Relaxed surfaces of Mg32TeSe25S6 (R3m)

Miller indices refer to the conventional cell with roughly a = 15.4 Å, c = 18.8 Å. A slab's termination, or an adsorbate's site, needn't be the most stable one. Unless it was free, the lattice is the bulk crystal's, which may come from another functional.

A (11-20) slab (64 Mg, 12 S, 50 Se and 2 Te atoms), relaxed in r2SCAN:
128
Lattice="10.8788 0 0 0.0065 15.3872 0 0 0 33.5354" pbc="T T F"
Se 8.188 2.006 7.237
Se 2.694 2 7.279
Mg 5.439 1.996 7.616
Mg 0.003 2.009 7.66
Se 5.431 4.01 9.127
Se 0.013 15.275 9.074
Se 5.438 15.338 9.126
Mg 8.179 0.185 9.199
Mg 8.191 3.716 9.246
Mg 2.703 0.219 9.265
Mg 2.688 3.681 9.306
S 0.014 3.841 9.292
Se 8.122 13.445 10.908
Se 2.762 13.468 10.916
Mg 5.391 1.936 11.036
Mg 0.046 2.002 11.018
Se 2.694 5.74 10.975
Se 8.193 5.76 10.962
Mg 0.009 13.523 11.072
S 2.743 1.93 11.166
Se 8.135 1.927 11.159
Mg 0.012 5.534 11.224
Mg 5.433 5.614 11.197
Mg 5.435 13.646 11.197
Se 0.007 7.635 12.802
Se 5.44 7.635 12.84
Se 0.01 11.54 12.807
Se 5.439 11.586 12.817
Mg 2.851 0.011 12.93
Mg 8.014 15.33 12.935
Te 0.007 0.07 13.044
S 5.417 0.053 13.016
Mg 2.665 3.799 12.974
Se 5.423 3.755 13.025
Mg 8.229 3.867 12.968
Mg 2.705 7.448 12.995
Mg 8.181 7.464 12.98
Mg 2.725 11.783 12.965
Mg 8.164 11.764 12.951
S 0.024 3.798 13.058
Se 2.72 9.617 14.636
Se 8.167 9.617 14.609
Mg 0.008 9.599 14.683
Mg 5.441 9.629 14.68
Mg 0.015 5.765 14.787
Mg 5.429 5.769 14.84
Mg 5.432 13.434 14.811
S 2.726 1.939 14.95
Mg 5.378 1.899 14.937
Se 8.152 1.931 14.939
Se 2.706 5.694 14.921
Se 8.179 5.708 14.916
Mg 0.017 13.304 14.914
Se 2.735 13.509 14.912
Se 8.153 13.491 14.909
Mg 0.062 2.064 15.035
Se 0.01 7.709 16.669
Se 5.436 7.703 16.71
Mg 8.177 7.749 16.71
Mg 2.703 11.448 16.736
S 0.015 11.501 16.684
Se 5.436 11.509 16.696
Mg 8.187 11.47 16.694
Se 5.432 0.01 16.826
Mg 2.707 0.087 16.778
Mg 8.173 0.056 16.825
Mg 2.7 3.754 16.799
Se 5.433 3.815 16.839
Mg 8.184 3.776 16.841
Mg 2.71 7.78 16.758
Se 0.007 0.016 16.866
S 0.012 3.808 16.852
Mg 0.066 9.758 18.5
Mg 0.014 5.611 18.622
Se 2.732 5.815 18.623
Se 8.15 5.797 18.626
S 2.729 9.632 18.586
Mg 5.382 9.592 18.599
Se 8.155 9.625 18.596
Se 2.709 13.388 18.615
Se 8.182 13.402 18.619
Mg 5.429 5.74 18.725
Mg 0.018 13.459 18.749
Mg 5.433 13.463 18.695
Mg 0.004 1.905 18.853
Se 2.717 1.924 18.9
Mg 5.437 1.935 18.855
Se 8.164 1.923 18.926
S 5.42 7.746 20.52
Te 0.01 7.764 20.492
Se 5.426 11.449 20.51
S 0.027 11.491 20.478
Mg 2.708 15.141 20.54
Mg 2.722 4.09 20.57
Mg 8.161 4.071 20.584
Mg 8.011 7.637 20.601
Mg 2.854 7.704 20.605
Mg 2.669 11.493 20.562
Mg 8.232 11.561 20.567
Mg 8.184 15.157 20.556
Se 0.007 3.847 20.728
Se 5.436 3.893 20.718
Se 0.01 15.328 20.733
Se 5.443 15.329 20.695
Mg 5.432 5.952 22.338
Mg 0.015 13.227 22.311
Mg 5.436 13.307 22.338
S 2.746 9.623 22.37
Se 8.138 9.621 22.376
Mg 0.006 5.829 22.463
Mg 5.394 9.629 22.499
Mg 0.049 9.695 22.517
Se 2.758 5.774 22.619
Se 8.119 5.751 22.627
Se 2.697 13.433 22.561
Se 8.196 13.454 22.574
Mg 2.691 11.374 24.23
S 0.017 11.535 24.244
Mg 2.706 7.913 24.271
Mg 8.182 7.878 24.336
Mg 8.194 11.41 24.29
Se 5.435 7.645 24.409
Se 5.434 11.704 24.408
Se 0.01 7.582 24.461
Mg 0.006 9.703 25.876
Mg 5.442 9.689 25.919
Se 2.698 9.694 26.257
Se 8.191 9.699 26.298

A (10-11) slab (32 Mg, 6 S, 25 Se and 1 Te atoms), relaxed in r2SCAN with the first 32 atoms held:
64
Lattice="10.8788 0 0 -0.0032 10.8788 0 0 0 22.6283" pbc="T T F"
Mg 2.863 0.019 10.043
S 5.457 0.019 10.042
Te 10.868 0.011 10.034
Se 2.72 2.74 10.039
Mg 5.492 2.705 10.043
Mg 2.694 5.432 10.032
Se 5.443 5.434 10.031
Mg 8.172 5.386 10.043
S 10.858 5.422 10.042
Mg 10.857 8.015 10.043
Se 2.728 8.149 10.031
Mg 5.445 8.183 10.032
Se 8.137 8.158 10.039
Mg 8.028 0.067 10.09
S 8.145 2.733 10.053
Mg 10.811 2.851 10.09
Mg 5.492 0.02 12.729
Mg 2.644 2.715 12.738
Se 5.448 2.712 12.735
Mg 8.204 2.674 12.697
Se 2.695 5.438 12.742
Mg 5.444 5.433 12.731
Se 8.165 5.43 12.735
Mg 10.857 5.387 12.729
Mg 2.695 8.181 12.747
Se 5.439 8.182 12.742
Mg 8.161 8.233 12.738
Se 2.72 0.017 12.763
S 8.145 0.03 12.757
S 10.848 2.734 12.757
Se 10.86 8.158 12.763
Mg 10.811 0.067 12.875
Se 2.75 0.008 7.203
Se 8.125 0.018 7.222
Se 10.86 2.754 7.222
Se 2.708 5.441 7.239
Se 10.869 8.129 7.203
Se 5.435 8.169 7.239
Mg 10.867 0.012 7.29
Se 5.447 2.719 7.277
Se 8.158 5.431 7.277
Mg 2.705 2.723 7.437
Mg 5.434 5.443 7.446
Mg 2.711 8.165 7.416
Mg 8.153 8.173 7.437
Mg 5.446 0.007 7.479
Mg 8.161 2.717 7.519
Mg 10.87 5.433 7.479
Mg 2.665 0.011 15.35
Mg 8.192 0.019 15.275
Mg 5.438 2.704 15.341
Mg 10.859 2.687 15.275
Mg 8.173 5.44 15.341
Mg 10.865 8.214 15.35
S 10.852 0.027 15.409
Mg 2.684 5.447 15.362
Mg 5.429 8.193 15.362
Se 2.684 2.711 15.543
Se 8.172 2.706 15.527
Se 5.43 5.447 15.538
Se 8.165 8.194 15.543
Se 5.447 0.01 15.556
Se 10.867 5.432 15.556
Se 2.69 8.187 15.584

A (11-23) slab (96 Mg, 18 S, 75 Se and 3 Te atoms), relaxed in r2SCAN with the first 128 atoms held:
192
Lattice="10.8788 0 0 -0.0032 24.3228 0 0 0 32.5669" pbc="T T F"
Se 2.702 3.645 12.009
Mg 5.45 3.645 11.998
Se 8.171 3.641 12
Mg 10.864 3.605 11.975
Mg 2.867 9.736 12.037
S 5.46 9.735 12.037
Te 10.871 9.732 12.026
Se 2.708 15.806 12.026
Mg 5.437 15.801 12.035
Se 8.163 15.796 12.03
Mg 10.873 15.79 12.029
Mg 2.697 21.899 12.008
Se 5.446 21.897 12.01
Mg 8.175 21.929 11.972
S 10.862 21.913 12.004
Mg 8.031 9.757 12.101
Se 2.702 -0.002 13.225
Mg 10.864 0.009 13.174
Mg 2.701 6.096 13.241
Se 5.445 6.099 13.237
Se 10.866 6.069 13.245
Mg 5.495 12.138 13.239
Mg 2.712 18.245 13.241
Se 5.436 18.247 13.247
Se 10.873 18.236 13.214
Mg 5.447 24.314 13.216
Se 8.168 24.318 13.215
Mg 8.168 6.147 13.256
Se 2.724 12.17 13.251
S 8.148 12.159 13.26
Mg 10.815 12.247 13.346
Mg 8.157 18.25 13.257
Mg 10.861 20.754 14.324
Mg 8.174 2.428 14.435
Se 10.875 2.428 14.438
Mg 5.495 8.535 14.44
Mg 8.175 14.536 14.437
Mg 2.697 14.582 14.448
Se 5.446 14.584 14.449
Se 2.731 20.684 14.438
Mg 2.699 2.433 14.45
Se 5.437 2.433 14.452
Se 2.724 8.517 14.469
S 8.148 8.531 14.47
S 10.862 14.568 14.453
Mg 5.448 20.67 14.469
Se 8.14 20.688 14.45
Mg 10.815 8.512 14.592
Se 5.451 10.94 15.65
Mg 8.207 10.923 15.599
Mg 10.861 16.887 15.613
Se 2.708 4.874 15.672
Mg 5.437 4.883 15.676
Se 8.163 4.884 15.669
Mg 10.873 4.888 15.665
Mg 2.648 10.941 15.653
S 10.851 10.95 15.679
Se 2.731 17.012 15.663
Mg 5.448 17.042 15.679
Se 8.14 17.016 15.674
Mg 2.698 23.099 15.682
Se 5.442 23.094 15.68
Mg 8.165 23.067 15.724
Se 10.863 23.124 15.668
Mg 8.175 7.337 16.838
Mg 10.861 13.335 16.841
Se 2.708 1.213 16.892
Mg 5.437 1.208 16.901
Se 8.163 1.203 16.896
Mg 10.873 1.198 16.895
Mg 2.697 7.306 16.874
Se 5.446 7.304 16.876
S 10.862 7.32 16.87
Se 2.698 13.375 16.875
Mg 5.447 13.375 16.864
Se 8.168 13.371 16.865
Mg 2.863 19.466 16.903
S 5.457 19.465 16.902
Te 10.868 19.462 16.891
Mg 8.028 19.487 16.966
Mg 10.861 9.739 18.039
Se 10.873 3.643 18.08
Mg 2.712 3.652 18.106
Se 5.436 3.654 18.112
Mg 8.157 3.657 18.122
Se 2.698 9.728 18.091
Mg 5.447 9.721 18.082
Se 8.168 9.725 18.081
Mg 2.698 15.826 18.107
Se 5.442 15.829 18.102
Se 10.863 15.799 18.111
Mg 8.165 15.877 18.122
Se 2.72 21.9 18.117
Mg 5.492 21.868 18.104
S 8.145 21.889 18.126
Mg 10.811 21.977 18.212
Mg 10.861 6.161 19.19
Se 2.731 6.091 19.304
Mg 5.448 6.077 19.335
Se 8.14 6.095 19.316
Mg 2.695 12.163 19.316
Se 5.434 12.163 19.317
Mg 8.171 12.158 19.301
Se 10.872 12.158 19.303
Se 2.72 18.247 19.335
Mg 5.492 18.265 19.306
S 8.145 18.261 19.335
Mg 2.694 24.312 19.314
Se 5.443 24.314 19.314
Mg 8.172 24.266 19.303
S 10.858 24.298 19.319
Mg 10.811 18.242 19.457
Mg 10.861 2.295 20.479
Se 2.731 2.419 20.529
Mg 5.448 2.449 20.545
Se 8.14 2.423 20.54
Mg 2.698 8.506 20.547
Se 5.442 8.501 20.546
Se 10.863 8.531 20.534
Se 2.705 14.603 20.537
Mg 5.434 14.613 20.541
Se 8.16 14.614 20.534
Mg 10.87 14.618 20.53
Mg 2.644 20.671 20.519
Se 5.448 20.67 20.515
Mg 8.204 20.653 20.464
S 10.848 20.68 20.545
Mg 8.165 8.475 20.59
Te 10.834 24.177 7.016
S 5.489 0.009 7.396
Mg 2.925 0.053 7.549
Mg 8.03 0.079 7.644
Se 10.875 8.716 8.185
Se 2.695 2.465 8.304
Se 5.442 8.729 8.271
Mg 5.508 2.292 8.537
S 8.171 2.391 8.485
Mg 10.815 2.305 8.581
Mg 2.715 8.827 8.604
Mg 8.162 8.828 8.637
Se 5.46 4.782 9.442
Se 2.751 11.156 9.548
S 10.859 4.711 9.575
Mg 10.872 11.009 9.574
Se 8.13 11.161 9.569
Se 2.706 22.911 9.611
Mg 8.203 4.645 9.658
Mg 2.681 4.694 9.675
S 8.155 23.079 9.718
Mg 5.499 23.257 9.718
Mg 5.448 10.918 9.757
Mg 10.811 23.236 9.769
Mg 10.866 7.165 10.401
Mg 5.452 7.263 10.488
Se 2.723 7.217 10.641
Se 8.155 7.212 10.663
Se 10.864 13.499 10.707
Mg 2.655 1.156 10.761
Mg 8.205 1.167 10.79
Se 5.448 13.445 10.757
S 0.007 1.206 10.868
Se 5.413 1.243 10.905
Mg 8.166 13.342 11.043
Mg 2.704 13.382 10.97
Mg 5.433 10.797 21.517
Mg 10.869 10.817 21.509
Mg 2.67 17.07 21.621
Mg 8.19 17.106 21.557
S 10.853 17.022 21.706
Se 2.694 23.045 21.668
Se 8.166 23.038 21.656
Mg 10.866 23.063 21.729
Se 2.713 10.833 21.814
Se 8.153 10.834 21.812
Mg 5.433 23.11 21.764
Se 5.447 16.936 21.854
Mg 10.862 19.412 22.713
Mg 5.436 19.409 22.787
Mg 2.709 1.04 22.912
Mg 8.157 1.033 22.903
Se 10.875 1.324 22.93
Se 5.431 1.341 22.96
Se 2.68 19.373 23.022
Se 8.177 19.375 23.003
Mg 8.163 21.905 24.037
Mg 2.696 21.913 24.054
Se 5.429 21.719 24.191
Se 10.87 21.713 24.194
Mg 5.43 24.137 25.019
Mg 10.868 24.127 24.996
Se 8.149 24.25 25.338
Se 2.71 24.258 25.349

A (01-12) slab (64 Mg, 12 S, 50 Se and 2 Te atoms), relaxed in r2SCAN with the first 64 atoms held:
128
Lattice="10.8788 0 0 0 15.3826 0 0 0 31.6358" pbc="T T F"
Mg 10.864 5.653 12.827
Mg 10.864 9.729 12.827
Se 2.702 1.922 12.912
Mg 5.45 1.926 12.902
Se 8.171 1.921 12.902
Mg 10.864 1.895 12.867
Se 2.734 5.756 12.913
Mg 5.451 5.779 12.938
Se 8.143 5.756 12.925
Se 2.734 9.627 12.913
Mg 5.451 9.603 12.938
Se 8.143 9.626 12.925
Se 2.702 13.46 12.912
Mg 5.45 13.456 12.902
Se 8.171 13.461 12.902
Mg 10.864 13.488 12.867
Mg 2.699 0 14.845
Se 5.437 0 14.846
Mg 8.174 0 14.829
Se 10.875 0 14.832
Se 10.866 3.831 14.852
Mg 2.701 3.858 14.856
Se 5.445 3.862 14.853
Mg 8.168 3.902 14.887
Mg 2.867 7.691 14.866
S 5.46 7.691 14.865
Mg 8.031 7.691 14.933
Te 10.871 7.691 14.854
Mg 2.701 11.524 14.856
Se 5.445 11.52 14.853
Mg 8.168 11.481 14.887
Se 10.866 11.552 14.852
Se 2.708 1.929 16.775
Mg 5.437 1.937 16.782
Se 8.163 1.94 16.776
Mg 10.873 1.945 16.773
Se 2.724 5.766 16.787
Mg 5.495 5.792 16.765
S 8.148 5.78 16.792
Se 2.724 9.617 16.787
Mg 5.495 9.591 16.765
S 8.148 9.603 16.792
Mg 5.437 13.446 16.782
Se 8.163 13.442 16.776
Mg 10.873 13.438 16.773
Se 2.708 13.453 16.775
Mg 10.815 5.723 16.902
Mg 10.815 9.66 16.902
Mg 8.207 7.691 18.62
Mg 2.712 0 18.699
Se 5.436 0 18.705
Mg 8.157 0 18.716
Se 10.873 0 18.671
Mg 2.697 3.857 18.686
Se 5.446 3.854 18.687
Mg 8.175 3.897 18.661
S 10.862 3.871 18.686
Mg 2.648 7.691 18.678
Se 5.451 7.691 18.674
S 10.851 7.691 18.705
Mg 2.697 11.526 18.686
Se 5.446 11.528 18.687
Mg 8.175 11.486 18.661
S 10.862 11.511 18.686
Te 10.839 0 6.987
S 5.487 0 7.409
Mg 2.924 0 7.561
Mg 8.029 0 7.653
Se 2.695 2.048 9.049
Se 2.695 13.334 9.049
Mg 5.506 1.79 9.238
S 8.171 1.917 9.194
S 8.171 13.466 9.194
Mg 5.506 13.593 9.238
Mg 10.815 1.796 9.277
Mg 10.815 13.586 9.277
Mg 2.652 0 10.922
Se 5.461 3.83 10.917
Se 5.461 11.552 10.917
Mg 8.208 0 10.958
Mg 8.2 3.653 11.045
S 10.857 3.721 11.02
Se 5.436 7.691 11.048
Se 10.877 7.691 10.967
Mg 8.2 11.73 11.045
S 10.857 11.662 11.02
S 0.007 0 11.074
Se 5.412 0 11.119
Mg 2.687 3.697 11.082
Mg 2.687 11.685 11.082
Mg 2.708 7.691 11.261
Mg 8.163 7.691 11.284
Mg 10.867 2.088 20.415
Mg 10.867 13.294 20.415
Mg 5.444 2.033 20.477
Mg 10.869 5.729 20.539
Mg 10.869 9.653 20.539
Mg 5.444 13.35 20.477
Se 2.698 1.941 20.621
Se 8.171 1.944 20.622
Mg 5.437 5.726 20.605
Se 2.698 5.839 20.586
Se 8.169 5.843 20.572
Se 2.698 9.544 20.586
Se 8.169 9.539 20.572
Mg 5.437 9.657 20.605
Se 2.698 13.442 20.621
Se 8.171 13.438 20.622
Mg 2.705 3.957 22.41
Mg 8.163 3.96 22.398
Mg 2.705 11.425 22.41
Mg 8.163 11.423 22.398
Se 5.432 3.683 22.512
Se 10.875 3.694 22.49
Se 5.432 11.699 22.512
Se 10.875 11.689 22.49
Se 5.433 7.691 22.618
Se 10.874 7.691 22.614
Mg 2.705 7.691 22.875
Mg 8.162 7.691 22.865
Mg 10.873 5.594 24.136
Mg 10.873 9.789 24.136
Mg 5.434 5.588 24.157
Mg 5.434 9.795 24.157
Se 2.717 5.571 24.519
Se 8.151 5.571 24.509
Se 2.717 9.812 24.519
Se 8.151 9.811 24.509
